Relaxed crystal structures

Ag2In2Se3S (C2), relaxed in HSE06+D3:
{"group": "C2", "cell": {"a": 12.95, "b": 6.052, "c": 5.964, "beta": 117.12}, "sites": [["Ag", "4c", 0.1165, 0, 0.8358], ["In", "4c", 0.1249, 0.4942, 0.3745], ["Se", "2a", 0, 0.7446, 0], ["Se", "4c", 0.2455, 0.2354, 0.2465], ["S", "2b", 0, 0.272, 0.5]]}

BaHoAgS3 (C2/m), relaxed in HSE06+D3:
{"group": "C2/m", "cell": {"a": 17.179, "b": 3.975, "c": 8.418, "beta": 102.99}, "sites": [["Ag", "4i", 0.0181, 0, 0.7097], ["Ba", "4i", 0.3643, 0, 0.9296], ["Ho", "4i", 0.3364, 0, 0.4187], ["S", "2a", 0, 0, 0], ["S", "2d", 0, 0.5, 0.5], ["S", "4i", 0.1736, 0, 0.3681], ["S", "4i", 0.1774, 0, 0.8044]]}

Ag2Ga2Se3S (C2), relaxed in HSE06+D3:
{"group": "C2", "cell": {"a": 12.132, "b": 5.938, "c": 5.827, "beta": 118.48}, "sites": [["Ag", "4c", 0.1154, 0, 0.8325], ["Ga", "4c", 0.1242, 0.4947, 0.3757], ["Se", "2a", 0, 0.7207, 0], ["Se", "4c", 0.2434, 0.235, 0.2698], ["S", "2b", 0, 0.2973, 0.5]]}

Ag2MgSiS4 (I-42m), relaxed in HSE06+D3:
{"group": "I-42m", "cell": {"a": 5.397, "c": 11.481}, "sites": [["Ag", "4d", 0, 0.5, 0.25], ["Mg", "2a", 0, 0, 0], ["Si", "2b", 0, 0, 0.5], ["S", "8i", 0.2248, 0.2248, 0.3915]]}

Ag2MgSiS4 (Pc), relaxed in HSE06+D3:
{"group": "Pn", "cell": {"a": 7.809, "b": 6.645, "c": 6.449, "beta": 90.37}, "sites": [["Si", "2a", 0, 0.818, 0], ["Ag", "2a", 0.504, 0.8486, 0.001], ["Mg", "2a", 0.2462, 0.3161, 0.0042], ["Ag", "2a", 0.7544, 0.3203, 0.0171], ["S", "2a", 0.9938, 0.8085, 0.3274], ["S", "2a", 0.5052, 0.8818, 0.3912], ["S", "2a", 0.2774, 0.322, 0.3789], ["S", "2a", 0.7242, 0.3335, 0.4011]]}

Ag2BeSiS4 (I-4), relaxed in HSE06+D3:
{"group": "I-4", "cell": {"a": 5.564, "c": 9.492}, "sites": [["Ag", "2a", 0, 0, 0], ["Ag", "2c", 0, 0.5, 0.25], ["Be", "2b", 0, 0, 0.5], ["Si", "2d", 0, 0.5, 0.75], ["S", "8g", 0.1861, 0.2487, 0.6226]]}

Ag2BeSnS4 (I-4), relaxed in HSE06+D3:
{"group": "I-4", "cell": {"a": 5.667, "c": 10.141}, "sites": [["Ag", "2a", 0, 0, 0], ["Ag", "2c", 0, 0.5, 0.25], ["Be", "2b", 0, 0, 0.5], ["Sn", "2d", 0, 0.5, 0.75], ["S", "8g", 0.2076, 0.2269, 0.6129]]}
